Relaxed structures from a DFT study of a neutral Al atom on Ga's site in clean GaAs(110)

They can include metastable forms and reference structures, such as a clean host or a free molecule. Learned potentials proposed many of the starting structures, and made any amorphous part.

A slab (AlAs54Ga53H12), relaxed in r2SCAN+rVV10 with the first 24 atoms held:
120
Lattice="11.9806 0 0 0 11.2954 0 0 0 30" pbc="T T F"
H 0 0.529 6.033
H 3.994 0.529 6.033
H 7.987 0.529 6.033
H 1.997 3.73 6
H 5.99 3.73 6
H 9.984 3.73 6
H 0 6.176 6.033
H 3.994 6.176 6.033
H 7.987 6.176 6.033
H 1.997 9.378 6
H 5.99 9.378 6
H 9.984 9.378 6
As 0 1.412 7.282
As 3.994 1.412 7.282
As 7.987 1.412 7.282
Ga 1.997 2.824 7.282
Ga 5.99 2.824 7.282
Ga 9.984 2.824 7.282
As 0 7.06 7.282
As 3.994 7.06 7.282
As 7.987 7.06 7.282
Ga 1.997 8.472 7.282
Ga 5.99 8.472 7.282
Ga 9.984 8.472 7.282
Ga 0 5.566 9.232
Ga 3.994 5.566 9.231
Ga 7.987 5.566 9.232
Ga 0 11.214 9.232
Ga 3.994 11.214 9.232
Ga 7.987 11.213 9.232
As 1.997 4.154 9.3
As 5.99 4.154 9.3
As 9.984 4.154 9.3
As 1.997 9.802 9.3
As 5.99 9.802 9.3
As 9.984 9.802 9.3
As 0 1.325 11.244
As 3.994 1.325 11.244
As 7.987 1.325 11.244
As 0 6.973 11.244
As 3.993 6.972 11.244
As 7.987 6.972 11.244
Ga 1.997 2.737 11.28
Ga 5.99 2.737 11.28
Ga 9.984 2.736 11.28
Ga 1.997 8.384 11.28
Ga 5.99 8.384 11.28
Ga 9.984 8.384 11.28
Ga 0 5.563 13.249
Ga 3.993 5.563 13.249
Ga 7.987 5.563 13.249
Ga 0 11.211 13.249
Ga 3.994 11.211 13.249
Ga 7.987 11.211 13.249
As 1.997 4.152 13.266
As 5.99 4.152 13.266
As 9.984 4.152 13.266
As 1.997 9.799 13.266
As 5.99 9.799 13.266
As 9.984 9.799 13.266
As 0 1.324 15.254
As 3.993 1.324 15.254
As 7.987 1.324 15.254
Ga 1.997 2.736 15.255
Ga 5.99 2.736 15.256
Ga 9.984 2.736 15.255
As 0 6.972 15.254
As 3.993 6.972 15.254
As 7.987 6.972 15.254
Ga 1.997 8.384 15.255
Ga 5.99 8.384 15.255
Ga 9.984 8.384 15.255
As 1.997 4.154 17.243
As 5.99 4.155 17.243
As 9.984 4.154 17.243
As 1.997 9.802 17.243
As 5.99 9.802 17.243
As 9.984 9.802 17.243
Ga 0 5.567 17.263
Ga 3.993 5.567 17.262
Ga 7.988 5.567 17.262
Ga 0 11.215 17.263
Ga 3.993 11.215 17.263
Ga 7.987 11.215 17.263
Ga 1.997 2.738 19.227
Ga 5.99 2.741 19.228
Ga 9.984 2.738 19.227
Ga 1.996 8.386 19.226
Ga 5.99 8.385 19.226
Ga 9.985 8.386 19.227
As 0 1.315 19.275
As 3.994 1.315 19.274
As 7.986 1.315 19.274
As 0 6.962 19.274
As 3.993 6.963 19.273
As 7.988 6.963 19.273
As 1.997 4.17 21.231
As 5.99 4.168 21.238
As 9.984 4.169 21.231
As 1.998 9.819 21.229
As 5.99 9.817 21.23
As 9.983 9.819 21.229
Ga 0 5.59 21.335
Ga 3.994 5.592 21.331
Ga 7.987 5.592 21.332
Ga 0 11.239 21.336
Ga 3.995 11.24 21.338
Ga 7.986 11.24 21.338
Ga 1.996 2.34 22.809
Al 5.99 2.331 22.809
Ga 9.985 2.34 22.809
Ga 1.997 7.989 22.804
Ga 5.99 7.988 22.805
Ga 9.984 7.989 22.804
As 0 1.158 23.488
As 3.988 1.153 23.49
As 7.993 1.153 23.49
As 0 6.805 23.485
As 3.993 6.803 23.483
As 7.987 6.803 23.483

A slab (AlAs54Ga53H12), relaxed in r2SCAN+rVV10 with the first 24 atoms held:
120
Lattice="11.9806 0 0 0 11.2954 0 0 0 30" pbc="T T F"
H 0 0.529 6.033
H 3.994 0.529 6.033
H 7.987 0.529 6.033
H 1.997 3.73 6
H 5.99 3.73 6
H 9.984 3.73 6
H 0 6.176 6.033
H 3.994 6.176 6.033
H 7.987 6.176 6.033
H 1.997 9.378 6
H 5.99 9.378 6
H 9.984 9.378 6
As 0 1.412 7.282
As 3.994 1.412 7.282
As 7.987 1.412 7.282
Ga 1.997 2.824 7.282
Ga 5.99 2.824 7.282
Ga 9.984 2.824 7.282
As 0 7.06 7.282
As 3.994 7.06 7.282
As 7.987 7.06 7.282
Ga 1.997 8.472 7.282
Ga 5.99 8.472 7.282
Ga 9.984 8.472 7.282
Ga 0 5.566 9.232
Ga 3.994 5.566 9.231
Ga 7.987 5.566 9.232
Ga 0 11.214 9.231
Ga 3.994 11.214 9.232
Ga 7.987 11.213 9.231
As 1.997 4.154 9.3
As 5.99 4.154 9.3
As 9.984 4.154 9.3
As 1.997 9.802 9.3
As 5.99 9.802 9.3
As 9.984 9.802 9.3
As 0 1.325 11.244
As 3.994 1.325 11.244
As 7.987 1.325 11.244
As 0 6.973 11.244
As 3.993 6.973 11.243
As 7.987 6.972 11.244
Ga 1.997 2.736 11.28
Ga 5.99 2.736 11.28
Ga 9.984 2.737 11.28
Ga 1.997 8.384 11.28
Ga 5.99 8.384 11.28
Ga 9.984 8.384 11.28
Ga 0 5.563 13.249
Ga 3.993 5.564 13.249
Ga 7.987 5.563 13.249
Ga 0 11.211 13.249
Ga 3.993 11.211 13.25
Ga 7.987 11.211 13.249
As 1.997 4.152 13.266
As 5.99 4.152 13.266
As 9.984 4.152 13.266
As 1.997 9.799 13.266
As 5.99 9.799 13.266
As 9.984 9.799 13.266
As 0 1.324 15.253
As 3.993 1.324 15.254
As 7.987 1.324 15.253
Ga 1.997 2.736 15.254
Ga 5.99 2.736 15.254
Ga 9.984 2.736 15.254
As 0 6.972 15.254
As 3.994 6.972 15.254
As 7.987 6.972 15.254
Ga 1.997 8.384 15.255
Ga 5.99 8.384 15.255
Ga 9.984 8.383 15.255
As 1.997 4.154 17.242
As 5.99 4.154 17.242
As 9.984 4.154 17.243
As 1.997 9.803 17.243
As 5.99 9.803 17.243
As 9.984 9.803 17.241
Ga 0 5.566 17.263
Ga 3.993 5.567 17.262
Ga 7.987 5.566 17.263
Ga 0 11.215 17.262
Ga 3.993 11.217 17.265
Ga 7.987 11.215 17.262
Ga 1.998 2.737 19.225
Ga 5.989 2.737 19.225
Ga 9.984 2.736 19.226
Ga 1.996 8.385 19.227
Ga 5.991 8.385 19.227
Ga 9.984 8.386 19.225
As 0 1.314 19.274
As 3.994 1.31 19.282
As 7.987 1.314 19.274
As 0 6.963 19.273
As 3.994 6.963 19.273
As 7.987 6.963 19.273
As 1.996 4.173 21.226
As 5.992 4.173 21.226
As 9.984 4.17 21.229
As 1.998 9.817 21.232
As 5.989 9.817 21.232
As 9.984 9.816 21.229
Ga 3.994 5.592 21.333
Ga 7.989 5.592 21.334
Ga 11.979 5.592 21.333
Ga -0.001 11.235 21.333
Ga 7.989 11.235 21.333
Al 3.994 11.24 21.352
Ga 1.993 2.342 22.796
Ga 5.995 2.342 22.797
Ga 9.984 2.34 22.804
Ga 1.993 7.984 22.803
Ga 5.994 7.984 22.803
Ga 9.984 7.987 22.805
As 0 1.156 23.483
As 3.994 1.175 23.486
As 7.988 1.156 23.483
As 3.994 6.803 23.483
As 7.989 6.801 23.487
As 11.979 6.801 23.487

A slab (AlAs54Ga53H12), relaxed in r2SCAN+rVV10 with the first 24 atoms held:
120
Lattice="11.9806 0 0 0 11.2954 0 0 0 30" pbc="T T F"
H 0 0.529 6.033
H 3.994 0.529 6.033
H 7.987 0.529 6.033
H 1.997 3.73 6
H 5.99 3.73 6
H 9.984 3.73 6
H 0 6.176 6.033
H 3.994 6.176 6.033
H 7.987 6.176 6.033
H 1.997 9.378 6
H 5.99 9.378 6
H 9.984 9.378 6
As 0 1.412 7.282
As 3.994 1.412 7.282
As 7.987 1.412 7.282
Ga 1.997 2.824 7.282
Ga 5.99 2.824 7.282
Ga 9.984 2.824 7.282
As 0 7.06 7.282
As 3.994 7.06 7.282
As 7.987 7.06 7.282
Ga 1.997 8.472 7.282
Ga 5.99 8.472 7.282
Ga 9.984 8.472 7.282
Ga 0 5.566 9.232
Ga 3.993 5.566 9.231
Ga 7.987 5.566 9.232
Ga 0 11.214 9.232
Ga 3.994 11.213 9.232
Ga 7.987 11.213 9.232
As 1.997 4.154 9.3
As 5.99 4.155 9.3
As 9.984 4.154 9.3
As 1.997 9.802 9.3
As 5.99 9.802 9.3
As 9.984 9.802 9.3
As 0 1.325 11.244
As 3.993 1.325 11.244
As 7.987 1.325 11.244
As 0 6.972 11.244
As 3.993 6.972 11.244
As 7.987 6.972 11.244
Ga 1.997 2.737 11.28
Ga 5.99 2.736 11.279
Ga 9.984 2.736 11.28
Ga 1.997 8.384 11.28
Ga 5.99 8.384 11.28
Ga 9.984 8.384 11.28
Ga 0 5.563 13.249
Ga 3.993 5.563 13.249
Ga 7.987 5.563 13.249
Ga 0 11.211 13.249
Ga 3.993 11.211 13.25
Ga 7.987 11.211 13.25
As 1.997 4.151 13.266
As 5.99 4.151 13.264
As 9.984 4.151 13.266
As 1.996 9.8 13.266
As 5.99 9.799 13.266
As 9.984 9.8 13.266
As 0 1.324 15.254
As 3.994 1.324 15.255
As 7.987 1.324 15.255
Ga 1.997 2.735 15.255
Ga 5.99 2.738 15.252
Ga 9.984 2.735 15.255
As 0 6.971 15.254
As 3.993 6.973 15.253
As 7.988 6.973 15.253
Ga 1.996 8.384 15.254
Ga 5.99 8.384 15.256
Ga 9.985 8.384 15.254
As 1.997 4.154 17.243
As 5.99 4.156 17.241
As 9.983 4.154 17.243
As 1.996 9.8 17.243
As 5.99 9.802 17.244
As 9.984 9.8 17.243
Ga 0 5.566 17.263
Ga 3.993 5.568 17.26
Ga 7.987 5.569 17.26
Ga 0 11.214 17.263
Ga 3.992 11.213 17.264
Ga 7.989 11.213 17.264
Ga 1.996 2.735 19.227
Al 5.99 2.742 19.228
Ga 9.985 2.735 19.227
Ga 1.997 8.384 19.228
Ga 5.99 8.384 19.228
Ga 9.983 8.384 19.228
As 0 1.315 19.274
As 3.995 1.314 19.275
As 7.986 1.314 19.275
As 0 6.961 19.275
As 3.994 6.96 19.275
As 7.987 6.96 19.275
As 1.997 4.168 21.231
As 5.99 4.168 21.234
As 9.984 4.168 21.231
As 1.996 9.816 21.231
As 5.99 9.817 21.231
As 9.985 9.816 21.231
Ga 0 5.59 21.336
Ga 3.993 5.591 21.338
Ga 7.988 5.59 21.339
Ga 0 11.238 21.335
Ga 3.992 11.236 21.336
Ga 7.989 11.236 21.336
Ga 1.996 2.339 22.806
Ga 5.99 2.336 22.809
Ga 9.984 2.339 22.806
Ga 1.995 7.987 22.807
Ga 5.99 7.987 22.806
Ga 9.985 7.987 22.806
As 0 1.154 23.486
As 3.992 1.153 23.488
As 7.989 1.153 23.488
As 0 6.801 23.487
As 3.993 6.804 23.488
As 7.988 6.805 23.487

A slab (AlAs54Ga53H12), relaxed in r2SCAN+rVV10 with the first 24 atoms held:
120
Lattice="11.9806 0 0 0 11.2954 0 0 0 30" pbc="T T F"
H 0 0.529 6.033
H 3.994 0.529 6.033
H 7.987 0.529 6.033
H 1.997 3.73 6
H 5.99 3.73 6
H 9.984 3.73 6
H 0 6.176 6.033
H 3.994 6.176 6.033
H 7.987 6.176 6.033
H 1.997 9.378 6
H 5.99 9.378 6
H 9.984 9.378 6
As 0 1.412 7.282
As 3.994 1.412 7.282
As 7.987 1.412 7.282
Ga 1.997 2.824 7.282
Ga 5.99 2.824 7.282
Ga 9.984 2.824 7.282
As 0 7.06 7.282
As 3.994 7.06 7.282
As 7.987 7.06 7.282
Ga 1.997 8.472 7.282
Ga 5.99 8.472 7.282
Ga 9.984 8.472 7.282
Ga 0 5.566 9.232
Ga 3.994 5.566 9.232
Ga 7.987 5.566 9.231
Ga 0 11.213 9.232
Ga 3.994 11.213 9.231
Ga 7.987 11.213 9.231
As 1.997 4.154 9.3
As 5.99 4.154 9.3
As 9.984 4.154 9.3
As 1.997 9.802 9.3
As 5.99 9.802 9.3
As 9.984 9.802 9.3
As 0 1.325 11.244
As 3.994 1.325 11.242
As 7.987 1.325 11.244
As 0 6.973 11.243
As 3.993 6.973 11.244
As 7.987 6.973 11.243
Ga 1.997 2.736 11.28
Ga 5.99 2.736 11.28
Ga 9.984 2.736 11.28
Ga 1.997 8.384 11.28
Ga 5.99 8.384 11.28
Ga 9.984 8.385 11.28
Ga -0.001 5.563 13.248
Ga 3.993 5.564 13.25
Ga 7.988 5.563 13.248
Ga 0 11.211 13.249
Ga 3.994 11.212 13.247
Ga 7.987 11.211 13.249
As 1.996 4.153 13.265
As 5.991 4.153 13.265
As 9.984 4.151 13.266
As 1.997 9.799 13.266
As 5.99 9.799 13.266
As 9.984 9.799 13.266
As 0 1.324 15.254
As 3.993 1.325 15.253
As 7.987 1.324 15.255
Ga 1.997 2.737 15.253
Ga 5.99 2.738 15.253
Ga 9.984 2.735 15.255
As -0.001 6.97 15.254
As 3.994 6.972 15.254
As 7.988 6.97 15.254
Ga 1.994 8.382 15.255
Ga 5.993 8.382 15.255
Ga 9.984 8.384 15.255
As 1.997 4.154 17.244
As 5.99 4.154 17.244
As 9.984 4.154 17.243
As 1.996 9.801 17.244
As 5.991 9.801 17.244
As 9.984 9.801 17.244
Ga 0 5.566 17.263
Ga 3.993 5.567 17.263
Ga 7.987 5.566 17.263
Al 3.993 11.215 17.263
Ga 7.988 11.213 17.263
Ga 11.979 11.213 17.263
Ga 1.997 2.739 19.23
Ga 5.99 2.739 19.23
Ga 9.984 2.737 19.227
Ga 1.995 8.383 19.228
Ga 5.992 8.383 19.228
Ga 9.984 8.385 19.228
As 0 1.314 19.275
As 3.994 1.315 19.276
As 7.987 1.314 19.275
As -0.001 6.961 19.276
As 3.993 6.962 19.275
As 7.988 6.961 19.276
As 1.997 4.17 21.233
As 5.991 4.17 21.233
As 9.984 4.169 21.231
As 1.997 9.818 21.231
As 5.99 9.818 21.231
As 9.984 9.817 21.231
Ga 0 5.59 21.336
Ga 3.994 5.591 21.335
Ga 7.988 5.59 21.337
Ga 0 11.238 21.335
Ga 3.994 11.241 21.339
Ga 7.987 11.238 21.335
Ga 1.997 2.339 22.807
Ga 5.99 2.339 22.807
Ga 9.984 2.339 22.806
Ga 1.997 7.988 22.806
Ga 5.99 7.988 22.806
Ga 9.984 7.987 22.806
As 0 1.155 23.487
As 3.993 1.156 23.49
As 7.987 1.155 23.487
As 0 6.804 23.487
As 3.994 6.804 23.486
As 7.987 6.804 23.487

A slab (AlAs54Ga53H12), relaxed in r2SCAN+rVV10 with the first 24 atoms held:
120
Lattice="11.9806 0 0 0 11.2954 0 0 0 30" pbc="T T F"
H 0 0.529 6.033
H 3.994 0.529 6.033
H 7.987 0.529 6.033
H 1.997 3.73 6
H 5.99 3.73 6
H 9.984 3.73 6
H 0 6.176 6.033
H 3.994 6.176 6.033
H 7.987 6.176 6.033
H 1.997 9.378 6
H 5.99 9.378 6
H 9.984 9.378 6
As 0 1.412 7.282
As 3.994 1.412 7.282
As 7.987 1.412 7.282
Ga 1.997 2.824 7.282
Ga 5.99 2.824 7.282
Ga 9.984 2.824 7.282
As 0 7.06 7.282
As 3.994 7.06 7.282
As 7.987 7.06 7.282
Ga 1.997 8.472 7.282
Ga 5.99 8.472 7.282
Ga 9.984 8.472 7.282
Ga -0.001 5.566 9.231
Ga 3.994 5.566 9.232
Ga 7.988 5.566 9.231
Ga 0 11.214 9.232
Ga 3.994 11.214 9.229
Ga 7.987 11.213 9.232
As 1.996 4.156 9.299
As 5.991 4.156 9.299
As 9.984 4.154 9.3
As 1.997 9.802 9.3
As 5.991 9.802 9.3
As 9.984 9.802 9.3
As 0 1.324 11.244
As 3.994 1.324 11.242
As 7.987 1.324 11.244
As -0.001 6.971 11.244
As 3.993 6.972 11.244
As 7.988 6.971 11.244
Ga 1.997 2.738 11.278
Ga 5.99 2.738 11.278
Ga 9.984 2.736 11.28
Ga 1.995 8.383 11.281
Ga 5.992 8.383 11.281
Ga 9.984 8.384 11.28
Ga 0 5.563 13.25
Ga 3.994 5.563 13.25
Ga 7.987 5.563 13.25
Ga 7.988 11.209 13.25
Ga 11.979 11.209 13.25
As 1.997 4.151 13.267
As 5.99 4.151 13.267
As 9.984 4.151 13.267
As 1.997 9.798 13.267
As 5.99 9.798 13.267
As 9.984 9.799 13.267
Al 3.993 11.212 13.251
As 0 1.324 15.255
As 3.993 1.325 15.257
As 7.987 1.324 15.255
Ga 1.997 2.738 15.259
Ga 5.99 2.738 15.258
Ga 9.984 2.735 15.256
As -0.001 6.97 15.256
As 3.994 6.972 15.255
As 7.988 6.97 15.256
Ga 1.994 8.382 15.256
Ga 5.993 8.382 15.256
Ga 9.984 8.383 15.256
As 1.996 4.155 17.245
As 5.991 4.155 17.245
As 9.984 4.153 17.244
As 1.997 9.802 17.244
As 5.99 9.802 17.244
As 9.984 9.802 17.244
Ga -0.001 5.567 17.265
Ga 3.993 5.567 17.264
Ga 7.988 5.567 17.265
Ga 0 11.214 17.264
Ga 3.993 11.216 17.267
Ga 7.987 11.214 17.264
Ga 1.997 2.737 19.228
Ga 5.99 2.737 19.228
Ga 9.984 2.737 19.228
Ga 1.997 8.385 19.228
Ga 5.99 8.385 19.228
Ga 9.984 8.385 19.228
As 0 1.314 19.275
As 3.994 1.314 19.277
As 7.987 1.314 19.275
As 0 6.962 19.276
As 3.994 6.962 19.275
As 7.987 6.962 19.276
As 1.997 4.17 21.231
As 5.99 4.169 21.231
As 9.984 4.169 21.231
As 1.997 9.817 21.232
As 5.99 9.817 21.231
As 9.984 9.817 21.232
Ga 0 5.591 21.336
Ga 3.994 5.591 21.335
Ga 7.987 5.59 21.336
Ga 0 11.238 21.336
Ga 3.994 11.238 21.337
Ga 7.987 11.238 21.336
Ga 1.997 2.34 22.806
Ga 5.99 2.34 22.806
Ga 9.984 2.34 22.806
Ga 1.997 7.987 22.806
Ga 5.99 7.987 22.806
Ga 9.984 7.987 22.806
As 0 1.156 23.487
As 3.994 1.156 23.488
As 7.987 1.156 23.487
As 0 6.803 23.487
As 3.994 6.803 23.487
As 7.987 6.803 23.487
